Relaxed structures: Ti3Ga on amorphous HfSiO4

The learned potential PET-MAD made the oxide and the electrode by melting and quenching. DFT then relaxed the atoms toward forces of 0.1 eV/Å.

A periodic stack of oxide and electrode (Ga17Hf19O76Si19Ti50), relaxed in r2SCAN:
181
Lattice="10.5 0 0 0 10.5 0 0 0 25.5318" pbc="T T T"
O 5.11 3.491 0.007
Si 3.523 3.85 0.067
O 3.064 8.161 0.09
O 7.021 5.19 0.177
Si 6.191 6.595 0.238
Si 2.615 9.722 0.2
Si 6.711 3.607 0.307
O 10.396 6.287 0.821
O 7.096 7.76 0.825
Si 10.113 10.245 0.812
O 6.382 0.061 0.901
Si 3.37 6.752 0.899
O 1.234 9.871 1.116
O 3.616 0.085 1.166
O 4.927 6.553 1.284
O 3.064 3.243 1.497
O 9.254 9.121 1.519
O 10.124 1.085 1.741
O 7.364 3.067 1.668
O 10.431 3.631 1.72
Si 5.064 0.206 1.919
O 2.445 6.729 2.207
Hf 7.406 9.118 2.208
Hf 0.236 5.347 2.554
Hf 8.999 2.704 2.713
O 5.174 1.526 2.789
O 5.29 9.393 2.859
Hf 1.279 0.672 2.998
Si 3.068 3.415 3.095
O 8.065 0.379 3.316
O 1.937 4.504 3.462
O 2.706 1.937 3.704
O 9.212 4.598 3.723
O 4.397 3.826 3.932
O 7.112 8.117 3.927
O 0.014 1.841 4.143
Hf 2.895 6.328 4.184
O 1.15 9.824 4.24
O 0.746 6.592 4.338
O 4.894 6.594 4.303
O 7.872 2.539 4.641
Si 7.765 0.901 4.806
Hf 4.686 1.664 4.751
Hf 5.068 8.651 4.955
O 3.814 10.416 5.01
O 3.107 8.045 5.186
O 6.301 0.431 5.281
Si 7.675 7.507 5.299
O 9.219 7.879 5.368
O 7.236 5.954 5.495
Si 10.363 1.552 5.738
Si 0.025 6.986 5.731
Hf 8.49 4.264 5.781
Hf 5.127 4.972 5.772
O 9.023 0.519 5.886
O 3.146 5.45 5.998
Hf 2.211 9.689 6.102
O 4.538 2.867 6.369
O 6.719 8.328 6.366
O 1.16 0.96 6.465
O 9.953 2.934 6.458
O 9.948 5.672 6.506
O 1.021 7.898 6.63
Ti 3.331 7.04 7.238
Ti 6.095 6.8 7.796
Ti 8.97 10.486 8.057
Ti 4.334 2.125 8.183
Ti 6.365 9.445 8.161
Ti 7.013 4.106 8.349
Ga 6.871 1.545 8.412
Ti 9.481 2.601 8.408
Ti 9.654 5.488 8.529
Ti 1.362 0.78 8.64
Ti 0.994 8.448 8.618
Ti 3.543 9.615 8.646
Ga 8.793 7.987 8.88
Ti 4.395 5.115 9.237
Ti 1.459 3.76 9.605
Ti 2.137 6.534 9.806
Ti 7.308 6.068 10.06
Ti 4.52 7.738 10.161
Ti 5.33 0.289 10.414
Ti 8.065 1.059 10.605
Ti 5.668 3.167 10.602
Ti 8.847 3.841 10.579
Ti 3.119 1.884 10.723
Ga 10.005 9.721 10.706
Ti 7.156 8.667 10.843
Ti 10.379 7.041 11.011
Ti 2.148 9.665 11.057
Ti 0.471 1.758 11.336
Ti 3.173 4.832 11.665
Ga 5.483 5.967 11.917
Ga 0.479 4.481 11.958
Ga 2.413 7.32 12.391
Ga 7.564 2.684 12.498
Ti 8.419 5.754 12.491
Ti 4.377 9.167 12.607
Ti 5.012 1.808 12.93
Ga 6.863 10.253 12.907
Ti 9.398 0.633 13.132
Ga 8.762 8.321 13.051
Ti 2.617 3.333 13.369
Ti 0.68 9.078 13.449
Ti 2.677 0.656 13.741
Ti 6.324 7.509 13.821
Ti 6.217 4.382 13.872
Ti 9.341 3.788 14.067
Ti 0.952 5.887 14.147
Ti 3.886 5.925 14.396
Ti 0.627 2.154 14.796
Ti 7.252 1.598 14.895
Ti 2.72 8.432 14.909
Ti 5.249 10.09 14.983
Ti 8.547 6.265 15.079
Ti 8.669 9.785 15.392
Ti 4.46 2.369 15.495
Ga 2.388 4.161 15.896
Ga 0.061 7.782 15.888
Ga 0.815 10.277 15.946
Ga 6.005 5.919 16.071
Ga 7.568 3.835 16.15
Ga 7.052 8.182 16.545
Ga 3.339 0.093 16.603
Ga 2.16 6.506 16.632
Ti 10.287 4.352 16.667
Ti 4.416 8.006 16.789
Ti 9.44 1.659 16.92
Ti 6.562 0.187 17.167
Ti 1.797 2.115 17.297
O 9.434 4.665 18.504
O 9.745 1.448 18.928
O 8.945 7.208 19.227
O 1.898 2.309 19.269
Si 8.466 5.643 19.391
Hf 0.051 3.314 19.543
O 6.927 5.277 19.523
O 7.557 0.499 20.044
O 3.842 3.917 20.185
Si 9.061 1.028 20.358
O 5.984 2.514 20.563
Si 2.736 2.864 20.577
Si 9.736 7.155 20.675
Hf 5.67 4.463 20.848
O 0.823 7.312 20.772
O 9.322 5.522 20.865
O 9.1 2.607 20.959
Si 6.419 1.083 21.087
O 1.401 3.721 21.187
O 5.244 0.01 21.253
O 9.869 0.111 21.369
O 3.061 1.768 21.723
O 8.982 8.12 21.715
O 1.897 9.652 21.947
O 4.569 5.778 22.012
O 6.479 7.564 22.061
O 6.997 4.327 22.367
Hf 1.893 7.612 22.4
O 7.27 1.357 22.507
Hf 3.699 10.492 22.497
O 3.908 8.214 22.661
Si 5.109 7.076 22.776
Hf 8.385 3.19 22.899
Si 7.827 7.998 22.852
Hf 0.368 10.455 23.094
O 0.195 1.968 23.192
Hf 1.186 3.691 23.22
O 1.381 5.818 23.295
O 7.521 9.375 23.624
O 0.502 8.218 23.692
O 9.817 4.4 23.784
O 8.382 6.916 23.907
O 4.964 0.413 23.995
O 5.473 6.872 24.341
O 2.297 10.403 24.31
Hf 6.801 0.506 24.383
O 2.684 3.201 24.394
Hf 10.189 6.396 24.443
O 7.425 2.612 24.699
O 9.747 0.013 24.82
O 3.088 5.427 25.526

A periodic stack of oxide and electrode (Ga17Hf19O76Si19Ti50), relaxed in r2SCAN:
181
Lattice="10.5 0 0 0 10.5 0 0 0 25.5422" pbc="T T T"
O 8.222 3.681 0.011
O 4.358 0.195 0.074
O 6.402 1.596 0.108
O 9.261 8.447 0.077
O 5.447 7.252 0.209
O 9.54 0.775 0.305
Hf 6.257 3.598 0.545
O 2.246 8.806 0.63
O 6.598 9.524 0.738
Si 5.717 0.37 0.956
O 4.481 4.75 0.954
Hf 2.57 0.471 1.08
O 2.492 6.446 1.243
O 9.43 6.275 1.278
Si 5.972 8.151 1.419
O 2.983 2.311 1.531
O 0.629 4.085 1.456
Hf 2.541 4.222 1.784
Si 9.677 0.897 1.909
Hf 9.331 4.268 2.132
O 7.152 7.488 2.24
O 0.778 0.68 2.317
Hf 8.967 8.156 2.348
O 4.704 8.53 2.331
O 9.145 2.318 2.435
O 6.894 4.218 2.409
O 5.505 0.71 2.474
O 8.902 10.111 2.494
Hf 2.639 7.933 2.61
O 2.877 9.992 2.966
O 0.643 8.139 3.179
O 2.35 4.518 3.707
O 4.753 3.256 3.768
Si 5.936 4.342 3.813
O 9.634 5.093 3.93
O 5.469 5.884 4.005
Hf 4.912 10.092 4.035
Hf 1.668 0.544 4.283
O 3.253 7.285 4.323
O 8.923 8.136 4.346
O 1.111 2.361 4.532
Si 10.467 8.296 4.699
O 3.549 0.888 4.877
O 5.509 8.417 4.918
Si 1.923 3.665 5.008
Si 4.737 6.993 4.985
O 6.188 0.709 5.103
O 6.626 3.839 5.22
O 0.588 9.664 5.346
Si 10.063 5.47 5.438
O 0.363 6.962 5.569
Hf 4.984 2.328 5.71
O 0.858 4.559 5.899
O 3.017 3.329 6.173
O 8.885 5.432 6.525
O 4.537 6.444 6.48
Ti 7.169 0.101 6.722
Hf 7.261 4.179 7.167
Ti 1.08 7.418 7.545
Ti 0.191 0.023 7.565
Ga 8.747 1.98 7.575
O 5.204 3.204 7.605
Ga 4.622 10.449 7.644
Ti 1.997 4.63 7.784
Ga 8.762 8.612 7.876
Ti 3.073 1.963 8.269
Ti 3.922 6.682 8.254
Ti 9.386 5.96 8.554
Ti 6.217 1.752 8.694
Ti 6.358 8.906 8.848
Ti 2.697 9.247 8.888
Ti 10.478 3.329 9.018
Ti 4.792 4.242 9.273
Ga 6.606 6.162 9.261
Ti 8.607 0.264 9.564
Ti 0.113 8.778 9.686
Ti 7.833 3.821 9.803
Ti 1.497 6.302 9.95
Ti 1.168 0.806 9.997
Ti 2.252 3.587 10.27
Ti 4.124 0.286 10.453
Ti 8.177 7.635 10.809
Ti 4.984 7.841 10.836
Ga 9.594 2.149 11.268
Ti 9.574 4.94 11.343
Ga 6.752 9.83 11.317
Ga 3.704 5.619 11.401
Ti 6.839 2.001 11.534
Ti 4.314 2.882 11.722
Ti 2.169 8.994 11.738
Ti 6.594 5.193 11.984
Ga 0.034 7.457 11.991
Ti 9.933 10.136 12.05
Ga 2.295 1.112 12.413
Ti 0.896 3.447 12.711
Ti 4.958 0.22 13.095
Ti 6.842 7.835 13.324
Ti 1.677 5.986 13.421
Ti 8.686 3.242 13.504
Ti 4.108 7.906 13.464
Ti 7.829 0.457 13.601
Ti 9.27 6.001 13.788
Ti 5.887 2.743 13.886
Ti 4.406 5.173 13.912
Ti 0.285 1.2 14.419
Ti 2.974 2.767 14.387
Ti 10.338 8.64 14.41
Ga 6.889 5.135 14.666
Ti 2.517 10.039 14.658
Ti 0.441 3.83 15.443
Ti 6.214 9.577 15.42
Ti 2.298 7.434 15.633
Ga 4.619 1.167 15.731
Ti 5.171 7.066 15.793
Ga 8.027 7.631 15.776
Ti 7.562 2.108 15.91
Ga 2.813 4.89 16.033
Ga 8.797 10.23 16.034
Ga 10.425 6.49 16.184
Ti 5.218 3.832 16.412
Ga 8.55 4.549 16.46
Ti 1.981 1.603 16.71
Ti 0.877 9.577 16.714
Ga 10 1.715 17.141
Ti 3.728 9.234 17.088
Si 4.367 1.699 17.974
O 5.021 3.232 18.354
O 2.807 1.827 18.572
O 3.707 8.898 19.11
O 5.149 0.916 19.255
O 2.1 6.567 19.776
Si 3.426 7.506 19.906
O 4.754 6.571 19.96
O 7.546 2.934 20.07
Hf 5.646 2.787 20.249
Hf 1.657 1.961 20.257
O 10.282 2.018 20.788
O 1.913 3.995 20.766
Hf 4.348 10.282 20.768
Si 1.526 5.562 20.938
O 2.131 0.045 20.965
O 3.728 2.118 21.086
O 7.069 5.797 21.117
O 5.962 9.181 21.137
O 8.352 10.432 21.239
O 10.497 5.853 21.298
Si 5.507 5.954 21.265
Hf 8.481 1.9 21.43
O 4.933 4.405 21.397
O 3.289 8.173 21.437
O 6.153 1.425 21.764
Si 7.401 9.297 21.876
O 8.274 7.965 22.12
Hf 8.725 6.011 22.187
O 2.536 5.825 22.267
Hf 3.398 3.528 22.542
O 4.983 6.739 22.611
O 1.777 1.988 22.667
O 8.545 3.895 22.73
Si 3.395 7.159 22.813
O 4.044 10.471 22.848
Hf 1.937 10.277 22.928
O 0.039 9.93 23.319
O 7.083 9.847 23.463
Hf 5.595 0.96 23.607
O 8.333 1.626 23.642
O 4.776 2.73 23.742
O 2.528 8.267 23.736
Si 8.849 3.122 24.132
Si 1.398 2.48 24.204
O 8.893 6.178 24.155
O 10.427 3.028 24.385
O 2.412 3.698 24.399
Hf 8.957 10.122 24.396
O 3.465 6.361 24.523
O 6.016 4.97 24.64
O 1.721 0.993 24.851
O 0.766 6.838 24.908
Si 4.846 5.846 25.305
Si 9.707 6.879 25.317
Si 2.23 7.391 25.304

A periodic stack of oxide and electrode (Ga17Hf19O76Si19Ti50), relaxed in r2SCAN:
181
Lattice="10.5 0 0 0 10.5 0 0 0 26.7107" pbc="T T T"
Si 8.788 8.763 0.15
O 1.792 3.009 0.347
O 8.401 10.345 0.429
Hf 7.376 4.014 0.569
O 5.526 7.615 0.579
O 1.175 0.205 0.797
O 4.234 1.618 1.01
Hf 10.494 4.213 1.026
O 2.552 7.742 1.12
O 7.032 2.047 1.525
O 8.64 7.919 1.502
Si 7.545 0.484 1.626
Hf 2.075 1.618 1.783
O 8.67 4.952 1.839
Hf 4.659 8.895 1.765
O 5.579 4.257 1.886
O 6.148 10.213 1.974
O 0.547 6.085 2.184
O 0.343 2.68 2.406
Si 1.906 6.979 2.421
O 3.186 10.131 2.585
Hf 5.2 2.391 2.728
Hf 9.025 6.62 2.939
O 8.547 0.401 2.952
O 3.235 2.774 3.133
O 3.11 6.143 3.129
O 1.339 8.297 3.307
Hf 5.143 5.662 3.408
O 7.033 6.391 3.529
O 5.013 7.943 3.529
Si 2.111 9.692 3.724
O 1.379 0.689 3.785
O 8.638 8.429 4.124
Hf 10.122 1.988 4.199
O 8.384 2.901 4.283
O 5.895 3.767 4.31
Si 8.497 10.029 4.355
O 4.828 1.342 4.485
O 9.524 5.76 4.718
Hf 6.707 7.886 4.976
O 7.002 10.003 4.994
Hf 2.9 2.076 5.09
Si 7.16 3.294 5.241
O 2.754 9.422 5.152
O 9.543 0.333 5.26
O 0.946 2.911 5.305
O 5.016 6.161 5.403
Hf 3.603 7.699 5.755
O 3.258 3.732 6.11
Si 8.725 5.736 6.109
Hf 5.5 0.394 6.272
O 6.814 2.1 6.307
O 7.663 4.468 6.265
O 5.341 8.736 6.303
O 7.827 7.043 6.364
O 2.311 6.32 6.484
O 3.507 0.998 6.728
Hf 1.337 4.51 6.798
Ti 4.314 5.138 7.162
O 9.873 5.383 7.233
Ti 3.58 2.643 7.996
Ti 8.507 1.198 8.076
Ti 6.304 3.385 8.116
Ti 5.026 8.382 8.345
Ti 2.58 6.999 8.392
Ti 3.215 10.283 8.434
Ga 0.855 2.086 8.545
Ti 9.27 3.72 8.528
Ga 5.883 0.648 8.941
Ti 10.309 6.35 9.103
Ti 1.925 4.468 9.58
Ga 7.554 5.414 9.721
Ti 4.686 5.455 9.731
Ti 0.488 9.226 10.083
Ti 7.452 2.553 10.208
Ti 7.887 9.803 10.337
Ti 4.678 2.697 10.418
Ti 3.242 8.465 10.526
Ti 2.369 1.044 10.636
Ti 9.761 1.498 10.609
Ga 6.075 7.477 10.849
Ti 9.895 4.514 11.025
Ti 1.253 6.616 11.362
Ti 5.111 10.464 11.366
Ti 8.89 7.216 11.482
Ti 2.674 3.516 12.042
Ti 6.388 4.85 12.111
Ti 3.856 6.165 12.287
Ti 7.462 1.095 12.464
Ti 1.786 9.332 12.537
Ga 9.54 9.809 12.581
Ti 0.65 1.49 12.855
Ga 5.358 2.539 12.905
Ti 7.002 8.899 12.864
Ga 9.064 3.158 13.112
Ti 3.243 1.096 13.248
Ga 4.374 8.745 13.306
Ga 0.096 7.563 13.616
Ti 1.02 4.775 13.75
Ti 8.608 5.709 13.886
Ti 5.979 6.414 14.187
Ti 3.935 4.33 14.378
Ti 5.958 0.343 14.576
Ti 2.581 7.128 14.655
Ti 7.017 3.52 14.752
Ti 8.717 0.956 14.907
Ti 0.71 9.978 15.04
Ti 1.699 2.316 15.131
Ti 8.499 8.499 15.089
Ti 3.345 9.94 15.389
Ti 9.688 3.567 15.671
Ga 4.279 2.16 15.933
Ga 10.438 6.314 15.905
Ti 5.688 8.425 15.861
Ti 2.072 4.737 16.417
Ti 7.459 6.162 16.411
Ga 4.306 6.306 16.549
Ga 5.548 4.221 16.857
Ti 7.187 1.891 17.027
Ti 1.99 8.194 17.027
Ga 5.074 0.145 17.278
Ti 9.791 0.35 17.312
Ga 2.011 0.369 17.428
Ga 9.813 8.266 17.399
Ga 0.676 2.521 17.564
Ti 7.469 9.583 17.67
O 0.289 4.758 19.61
O 7.178 9.421 19.763
O 8.31 3.922 20.006
O 8.488 6.558 19.952
O 2.788 3.395 20.054
Si 9.316 5.173 20.233
O 5.093 0.603 20.601
Si 1.548 4.312 20.582
Si 6.658 0.182 20.689
O 7.593 1.512 20.681
O 5.797 3.45 20.731
Si 7.358 3.092 21.003
Hf 4.235 2.381 21.066
O 2.113 5.72 21.166
Hf 7.625 7.896 21.172
O 0.945 3.437 21.839
O 9.637 5.254 21.802
O 5.997 7.153 21.976
O 2.005 8.246 21.957
O 7.026 9.914 22.154
O 2.315 1.284 22.361
Si 2.099 6.706 22.433
O 7.717 3.43 22.566
O 8.942 7.625 22.615
O 3.447 3.462 22.764
Si 1.929 2.782 22.915
Hf 2.517 9.853 22.939
O 5.396 1.815 22.975
Si 9.662 6.231 23.061
O 3.579 6.513 23.157
Si 5.198 6.578 23.266
O 0.771 6.407 23.399
O 4.38 9.585 23.352
O 5.844 5.034 23.462
Hf 5.919 0.106 23.739
Si 7.383 4.375 23.84
O 8.598 5.433 24.082
O 1.415 3.042 24.411
Hf 4.731 3.264 24.39
O 5.612 7.323 24.635
O 1.766 9.61 24.628
O 6.763 3.436 25.062
O 3.827 1.64 25.157
O 3.474 4.364 25.43
O 5.957 0.435 25.726
Si 1.94 3.931 25.705
O 7.675 8.235 25.784
Si 6.448 7.191 26.04
O 0.908 5.08 26.148
Si 4.468 0.737 26.34
O 6.954 5.7 26.333
O 10.277 8.568 26.308
Hf 1.644 9.135 26.534
O 9.12 3.358 26.671
O 3.772 9.811 26.67
